Relaxed crystal structures

NbRu (P4/mmm), relaxed in r2SCAN:
{"group": "P4/mmm", "cell": {"a": 3.218, "c": 3.054}, "sites": [["Nb", "1a", 0, 0, 0], ["Ru", "1d", 0.5, 0.5, 0.5]]}

MgAl (Pm-3m), relaxed in r2SCAN:
{"group": "Pm-3m", "cell": {"a": 3.352}, "sites": [["Al", "1a", 0, 0, 0], ["Mg", "1b", 0.5, 0.5, 0.5]]}

MoTc (Pm-3m), relaxed in r2SCAN:
{"group": "Pm-3m", "cell": {"a": 3.107}, "sites": [["Mo", "1a", 0, 0, 0], ["Tc", "1b", 0.5, 0.5, 0.5]]}

TaRu (Pm-3m), relaxed in r2SCAN:
{"group": "Pm-3m", "cell": {"a": 3.159}, "sites": [["Ta", "1a", 0, 0, 0], ["Ru", "1b", 0.5, 0.5, 0.5]]}
